Relaxed structures: RbK5P2

Films of RbK5P2 with (11-20) faces were cut to different thicknesses. Each has the bulk's composition, and bare surfaces. The in-plane lattice was held at the bulk's, and all atoms relaxed.

RbK5P2 (P3m1), relaxed in PBEsol:
{"group": "P3m1", "cell": {"a": 5.654, "c": 10.104}, "sites": [["K", "1a", 0, 0, 0.3384], ["K", "1b", "1/3", "2/3", 0.4943], ["K", "1b", "1/3", "2/3", 0.8348], ["K", "1c", "2/3", "1/3", 0.1725], ["K", "1c", "2/3", "1/3", 0.6604], ["P", "1a", 0, 0, 0.6617], ["P", "1b", "1/3", "2/3", 0.1686], ["Rb", "1a", 0, 0, 0.9991]]}

RbK5P2 (P3m1), relaxed in r2SCAN+D3(BJ)-ATM:
{"group": "P3m1", "cell": {"a": 5.652, "c": 10.097}, "sites": [["K", "1a", 0, 0, 0.3364], ["K", "1b", "1/3", "2/3", 0.4966], ["K", "1b", "1/3", "2/3", 0.8336], ["K", "1c", "2/3", "1/3", 0.1729], ["K", "1c", "2/3", "1/3", 0.6589], ["P", "1a", 0, 0, 0.6614], ["P", "1b", "1/3", "2/3", 0.1697], ["Rb", "1a", 0, 0, 0.0003]]}

The (11-20) surface of RbK5P2 (P3m1), 5.7 Å film, relaxed in HSE06:
16
Lattice="10.2197 0 0 0 9.8995 0 0 0 15.8272" pbc="T T F"
K 3.598 7.444 6.05
K 8.646 9.093 6.077
Rb 0.044 4.835 6.292
K 5.162 1.772 6.547
K 6.663 4.79 6.749
K 1.553 1.772 6.83
P 8.449 2.048 7.4
P 3.393 4.543 7.376
P 8.449 6.998 8.427
P 3.393 9.493 8.451
K 1.553 6.722 8.998
K 6.663 9.74 9.078
K 5.162 6.721 9.28
Rb 0.044 9.785 9.536
K 3.598 2.495 9.778
K 8.646 4.144 9.751

The (11-20) surface of RbK5P2 (P3m1), 5.7 Å film, relaxed in PBEsol:
16
Lattice="10.1038 0 0 0 9.7938 0 0 0 15.8272" pbc="T T F"
K 3.543 7.374 6.049
K 8.536 8.985 6.076
Rb 0.054 4.794 6.31
K 5.111 1.743 6.554
K 6.589 4.751 6.738
K 1.535 1.742 6.816
P 8.358 2.03 7.401
P 3.357 4.491 7.38
P 8.358 6.927 8.426
P 3.357 9.388 8.447
K 1.535 6.639 9.011
K 6.589 9.648 9.089
K 5.111 6.64 9.273
Rb 0.054 9.691 9.518
K 3.543 2.477 9.778
K 8.536 4.089 9.752

The (11-20) surface of RbK5P2 (P3m1), 5.7 Å film, relaxed in r2SCAN:
16
Lattice="10.1908 0 0 0 9.8727 0 0 0 15.8272" pbc="T T F"
K 3.6 7.415 6.031
K 8.629 9.077 6.058
Rb 0.041 4.818 6.286
K 5.145 1.773 6.551
K 1.543 1.779 6.838
K 6.644 4.766 6.751
P 8.419 2.044 7.416
P 3.38 4.528 7.392
P 8.419 6.98 8.411
P 3.38 9.464 8.435
K 1.543 6.716 8.989
K 6.644 9.703 9.076
K 5.145 6.709 9.276
Rb 0.041 9.754 9.541
K 3.6 2.479 9.797
K 8.629 4.141 9.769

The (11-20) surface of RbK5P2 (P3m1), 5.7 Å film, relaxed in r2SCAN+D3(BJ)-ATM:
16
Lattice="10.0981 0 0 0 9.79 0 0 0 15.8272" pbc="T T F"
K 3.584 7.36 6.028
K 8.566 8.996 6.054
Rb 0.04 4.788 6.262
K 5.095 1.747 6.535
K 6.577 4.732 6.744
K 1.52 1.758 6.838
P 8.337 2.03 7.414
P 3.342 4.486 7.384
P 8.337 6.925 8.413
P 3.342 9.381 8.443
K 1.52 6.653 8.989
K 6.577 9.627 9.083
K 5.095 6.642 9.292
Rb 0.04 9.683 9.565
K 3.584 2.465 9.799
K 8.566 4.101 9.773

The (11-20) surface of RbK5P2 (P3m1), 8.5 Å film, relaxed in HSE06:
24
Lattice="10.2197 0 0 0 9.8995 0 0 0 18.6545" pbc="T T F"
Rb 0.459 4.267 5.072
K 5.558 2.355 5.324
K 8.319 8.826 6.315
K 3.254 7.711 6.394
P 8.534 2.039 6.593
P 3.474 4.572 6.648
K 6.872 5.033 6.916
K 1.761 1.668 7.021
Rb 9.849 0.004 9.327
K 6.295 0.1 9.327
K 4.118 2.907 9.327
K 8.995 3.659 9.327
K 1.222 6.317 9.327
K 4.746 6.527 9.327
P 8.047 7.008 9.327
P 3.014 9.43 9.327
K 1.761 1.668 11.633
K 6.872 5.033 11.738
P 3.474 4.572 12.007
P 8.534 2.039 12.062
K 3.254 7.711 12.261
K 8.319 8.826 12.34
K 5.558 2.355 13.33
Rb 0.459 4.267 13.583

The (11-20) surface of RbK5P2 (P3m1), 8.5 Å film, relaxed in PBEsol:
24
Lattice="10.1038 0 0 0 9.7938 0 0 0 18.6545" pbc="T T F"
Rb 0.429 4.284 5.181
K 5.479 2.281 5.39
K 8.248 8.708 6.317
K 3.245 7.645 6.39
P 8.425 2.023 6.67
P 3.424 4.512 6.718
K 6.785 4.994 6.938
K 1.735 1.607 7.016
Rb 9.731 0.011 9.327
K 6.231 0.086 9.327
K 4.072 2.832 9.327
K 8.944 3.671 9.327
K 1.209 6.3 9.327
K 4.69 6.463 9.327
P 7.957 6.943 9.327
P 2.976 9.321 9.327
K 1.735 1.607 11.638
K 6.785 4.994 11.716
P 3.424 4.512 11.936
P 8.425 2.023 11.985
K 3.245 7.645 12.265
K 8.248 8.708 12.338
K 5.479 2.281 13.265
Rb 0.429 4.284 13.473

The (11-20) surface of RbK5P2 (P3m1), 8.5 Å film, relaxed in r2SCAN:
24
Lattice="10.1908 0 0 0 9.8727 0 0 0 18.6545" pbc="T T F"
Rb 0.431 4.271 5.08
K 5.519 2.346 5.32
K 8.304 8.758 6.33
K 3.267 7.725 6.391
P 8.485 2.017 6.631
P 3.448 4.57 6.681
K 6.836 4.989 6.944
K 1.736 1.673 7.027
Rb 9.825 0.005 9.327
K 6.324 0.134 9.327
K 4.124 2.863 9.327
K 9.024 3.684 9.327
K 1.262 6.3 9.327
K 4.734 6.519 9.327
P 8.033 6.976 9.327
P 3.02 9.422 9.327
K 1.736 1.673 11.628
K 6.836 4.989 11.711
P 8.485 2.017 12.024
P 3.448 4.57 11.973
K 3.267 7.725 12.263
K 8.304 8.758 12.324
K 5.519 2.346 13.335
Rb 0.431 4.271 13.574

The (11-20) surface of RbK5P2 (P3m1), 8.5 Å film, relaxed in r2SCAN+D3(BJ)-ATM:
24
Lattice="10.0981 0 0 0 9.79 0 0 0 18.6545" pbc="T T F"
Rb 0.395 4.251 5.104
K 5.434 2.3 5.349
K 8.229 8.646 6.347
K 3.237 7.694 6.401
P 8.385 1.981 6.66
P 3.392 4.549 6.707
K 1.709 1.67 7.048
K 6.764 4.935 6.959
K 6.313 0.169 9.327
K 4.127 2.837 9.327
K 8.986 3.664 9.327
K 1.292 6.225 9.327
K 4.711 6.494 9.327
P 7.984 6.898 9.327
P 3.022 9.368 9.327
Rb 9.757 9.772 9.327
K 1.709 1.67 11.607
K 6.764 4.935 11.696
P 3.392 4.549 11.947
P 8.385 1.981 11.994
K 3.237 7.694 12.254
K 8.229 8.646 12.308
K 5.434 2.3 13.305
Rb 0.395 4.251 13.55

The (11-20) surface of RbK5P2 (P3m1), 11.3 Å film, relaxed in HSE06:
32
Lattice="10.2197 0 0 0 9.8995 0 0 0 21.4817" pbc="T T F"
Rb 0.305 4.498 5.516
K 3.725 7.689 6.035
K 5.305 1.946 6.176
K 8.672 8.8 6.187
K 6.865 4.933 6.596
K 1.71 1.615 6.69
P 8.552 1.958 6.767
P 3.463 4.636 6.796
K 1.385 6.643 8.612
P 3.35 9.556 8.766
K 6.589 0.008 8.964
P 8.34 6.933 8.961
K 5.055 6.533 9.196
Rb 10.192 0.191 9.45
K 8.396 3.575 9.464
K 3.331 3.082 9.589
K 3.331 8.032 11.893
Rb 10.192 5.141 12.032
K 8.396 8.525 12.017
K 5.055 1.583 12.286
P 8.34 1.983 12.521
K 6.589 4.957 12.518
P 3.35 4.606 12.716
K 1.385 1.693 12.87
P 8.552 6.908 14.714
P 3.463 9.586 14.686
K 1.71 6.564 14.791
K 6.865 9.883 14.885
K 8.672 3.85 15.295
K 5.305 6.896 15.306
K 3.725 2.74 15.446
Rb 0.305 9.448 15.966

The (11-20) surface of RbK5P2 (P3m1), 11.3 Å film, relaxed in PBEsol:
32
Lattice="10.1038 0 0 0 9.7938 0 0 0 21.4817" pbc="T T F"
Rb 0.334 4.434 5.507
K 3.67 7.607 6.045
K 5.263 1.92 6.186
K 8.564 8.696 6.235
K 6.804 4.899 6.637
K 1.695 1.577 6.724
P 8.469 1.949 6.808
P 3.433 4.573 6.83
K 1.349 6.564 8.617
P 3.301 9.429 8.776
K 6.502 0.033 9.006
P 8.23 6.877 9.014
K 4.986 6.475 9.193
Rb 10.075 0.195 9.464
K 8.308 3.549 9.477
K 3.287 3.045 9.603
K 3.287 7.942 11.878
Rb 10.075 5.092 12.018
K 8.308 8.446 12.004
K 4.986 1.578 12.289
P 8.23 1.98 12.467
K 6.502 4.93 12.476
P 3.301 4.532 12.706
K 1.349 1.667 12.865
P 8.469 6.846 14.674
P 3.433 9.469 14.651
K 6.804 0.002 14.844
K 1.695 6.474 14.758
K 8.564 3.799 15.247
K 5.263 6.817 15.296
K 3.67 2.71 15.437
Rb 0.334 9.331 15.974

The (11-20) surface of RbK5P2 (P3m1), 11.3 Å film, relaxed in r2SCAN:
32
Lattice="10.1908 0 0 0 9.8727 0 0 0 21.4817" pbc="T T F"
Rb 0.293 4.487 5.503
K 3.732 7.689 6.056
K 5.279 1.932 6.181
K 8.662 8.752 6.201
K 6.838 4.906 6.627
K 1.698 1.632 6.718
P 8.519 1.943 6.784
P 3.449 4.629 6.814
K 1.391 6.628 8.632
P 3.346 9.543 8.797
K 6.589 0.015 8.985
P 8.313 6.903 8.99
K 5.026 6.51 9.229
Rb 10.15 0.195 9.471
K 8.384 3.564 9.475
K 3.326 3.071 9.599
K 3.326 8.007 11.883
Rb 10.15 5.132 12.011
K 8.384 8.5 12.006
K 5.026 1.573 12.253
P 8.313 1.966 12.491
K 6.589 4.951 12.497
P 3.346 4.607 12.685
K 1.391 1.691 12.85
P 8.519 6.88 14.697
P 3.449 9.566 14.668
K 1.698 6.569 14.763
K 6.838 9.842 14.855
K 8.662 3.816 15.281
K 5.279 6.868 15.301
K 3.732 2.753 15.426
Rb 0.293 9.423 15.979

The (11-20) surface of RbK5P2 (P3m1), 11.3 Å film, relaxed in r2SCAN+D3(BJ)-ATM:
32
Lattice="10.0981 0 0 0 9.79 0 0 0 21.4817" pbc="T T F"
Rb 0.272 4.486 5.552
K 3.72 7.65 6.106
K 5.22 1.897 6.217
K 8.603 8.654 6.229
K 1.673 1.625 6.74
K 6.764 4.867 6.65
P 8.438 1.917 6.804
P 3.414 4.6 6.839
K 1.396 6.571 8.684
P 3.321 9.481 8.849
K 6.546 0.012 9.013
P 8.24 6.83 9.014
K 4.974 6.435 9.284
Rb 10.054 0.199 9.498
K 8.296 3.525 9.484
K 3.29 3.046 9.605
K 3.29 7.941 11.877
Rb 10.054 5.094 11.984
K 8.296 8.42 11.998
K 4.974 1.54 12.198
P 8.24 1.935 12.467
K 6.546 4.907 12.469
P 3.321 4.586 12.633
K 1.396 1.676 12.798
P 3.414 9.495 14.643
K 1.673 6.52 14.741
P 8.438 6.812 14.678
K 6.764 9.762 14.831
K 8.603 3.759 15.253
K 5.22 6.792 15.264
K 3.72 2.755 15.375
Rb 0.272 9.381 15.93

The (11-20) surface of RbK5P2 (P3m1), 14.1 Å film, relaxed in HSE06:
40
Lattice="10.2197 0 0 0 9.8995 0 0 0 24.309" pbc="T T F"
Rb 0.465 4.242 5.043
K 5.554 2.326 5.363
K 3.696 7.821 6.344
K 8.778 8.712 6.268
P 8.569 1.932 6.563
P 3.493 4.665 6.593
K 6.889 5.032 6.889
K 1.777 1.667 7.016
K 6.561 0.211 8.813
K 1.42 6.267 8.774
P 8.292 6.846 9.227
K 8.78 3.471 9.331
P 3.294 9.648 9.258
K 3.871 3.127 9.363
K 4.93 6.701 9.579
Rb 10.051 9.798 9.593
K 5.015 1.135 12.154
P 8.323 1.777 12.154
K 1.516 2.025 12.154
K 6.587 4.625 12.154
P 3.293 4.834 12.154
Rb 10.078 5.471 12.154
K 2.793 8.09 12.154
K 7.757 8.401 12.154
K 4.93 6.701 14.73
Rb 10.051 9.798 14.716
K 3.871 3.127 14.946
K 8.78 3.471 14.978
P 8.292 6.846 15.082
P 3.294 9.648 15.051
K 6.561 0.211 15.496
K 1.42 6.267 15.535
K 1.777 1.667 17.293
K 6.889 5.032 17.42
P 8.569 1.932 17.746
P 3.493 4.665 17.716
K 3.696 7.821 17.965
K 8.778 8.712 18.04
K 5.554 2.326 18.946
Rb 0.465 4.242 19.266

The (11-20) surface of RbK5P2 (P3m1), 14.1 Å film, relaxed in PBEsol:
40
Lattice="10.1038 0 0 0 9.7938 0 0 0 24.309" pbc="T T F"
Rb 0.444 4.226 5.134
K 5.474 2.274 5.434
K 8.688 8.612 6.289
K 3.66 7.745 6.362
P 8.466 1.916 6.645
P 3.448 4.61 6.672
K 6.81 4.983 6.939
K 1.751 1.635 7.059
K 6.481 0.191 8.827
K 1.396 6.228 8.791
P 8.197 6.775 9.267
P 3.252 9.538 9.29
K 3.836 3.083 9.398
K 8.705 3.444 9.371
K 4.868 6.624 9.604
Rb 9.929 9.697 9.618
K 4.975 1.116 12.154
P 8.244 1.755 12.154
K 1.504 1.996 12.154
K 6.528 4.585 12.154
P 3.269 4.783 12.154
Rb 9.984 5.427 12.154
K 2.751 8.009 12.154
K 7.662 8.305 12.154
K 4.868 6.624 14.704
Rb 9.929 9.697 14.691
K 3.836 3.083 14.911
K 8.705 3.444 14.938
P 8.197 6.775 15.042
P 3.252 9.538 15.019
K 6.481 0.191 15.482
K 1.396 6.228 15.518
K 1.751 1.635 17.25
K 6.81 4.983 17.37
P 3.448 4.61 17.637
P 8.466 1.916 17.664
K 3.66 7.745 17.947
K 8.688 8.612 18.02
K 5.474 2.274 18.875
Rb 0.444 4.226 19.175

The (11-20) surface of RbK5P2 (P3m1), 14.1 Å film, relaxed in r2SCAN:
40
Lattice="10.1908 0 0 0 9.8727 0 0 0 24.309" pbc="T T F"
Rb 0.47 4.232 5.049
K 5.537 2.319 5.366
K 8.759 8.661 6.284
K 3.699 7.826 6.355
P 8.543 1.919 6.598
P 3.491 4.661 6.633
K 6.877 4.996 6.905
K 1.772 1.682 7.043
K 6.551 0.199 8.844
K 1.429 6.275 8.811
P 8.256 6.825 9.244
K 8.779 3.479 9.347
P 3.274 9.621 9.279
K 3.889 3.102 9.381
K 4.898 6.663 9.57
Rb 10 9.795 9.583
K 4.976 1.138 12.154
P 8.278 1.78 12.154
K 1.514 1.982 12.154
K 6.575 4.647 12.154
P 3.272 4.81 12.154
Rb 10.029 5.436 12.154
K 2.768 8.062 12.154
K 7.725 8.379 12.154
K 4.898 6.663 14.739
Rb 10 9.795 14.726
K 3.889 3.102 14.928
K 8.779 3.479 14.962
P 3.274 9.621 15.03
P 8.256 6.825 15.065
K 6.551 0.199 15.465
K 1.429 6.275 15.498
K 1.772 1.682 17.265
K 6.877 4.996 17.404
P 8.543 1.919 17.711
P 3.491 4.661 17.676
K 3.699 7.826 17.954
K 8.759 8.661 18.025
K 5.537 2.319 18.943
Rb 0.47 4.232 19.26

The (11-20) surface of RbK5P2 (P3m1), 14.1 Å film, relaxed in r2SCAN+D3(BJ)-ATM:
40
Lattice="10.0981 0 0 0 9.79 0 0 0 24.309" pbc="T T F"
Rb 0.458 4.206 5.077
K 5.472 2.284 5.4
K 8.698 8.562 6.333
K 3.68 7.789 6.403
P 8.46 1.894 6.635
P 3.454 4.632 6.672
K 6.813 4.945 6.941
K 1.748 1.685 7.095
K 6.503 0.202 8.887
K 1.426 6.219 8.857
P 8.178 6.761 9.278
P 3.244 9.546 9.312
K 3.899 3.072 9.403
K 8.728 3.453 9.37
K 4.847 6.605 9.596
Rb 9.905 9.712 9.614
K 4.907 1.129 12.154
P 8.185 1.763 12.154
K 1.502 1.958 12.154
K 6.519 4.621 12.154
P 3.231 4.771 12.154
Rb 9.922 5.392 12.154
K 2.704 7.993 12.154
K 7.607 8.308 12.154
K 4.847 6.605 14.713
Rb 9.905 9.712 14.695
K 3.899 3.072 14.906
K 8.728 3.453 14.939
P 8.178 6.761 15.031
P 3.244 9.546 14.997
K 6.503 0.202 15.422
K 1.426 6.219 15.452
K 1.748 1.685 17.214
K 6.813 4.945 17.368
P 3.454 4.632 17.637
P 8.46 1.894 17.674
K 3.68 7.789 17.905
K 8.698 8.562 17.976
K 5.472 2.284 18.909
Rb 0.458 4.206 19.232
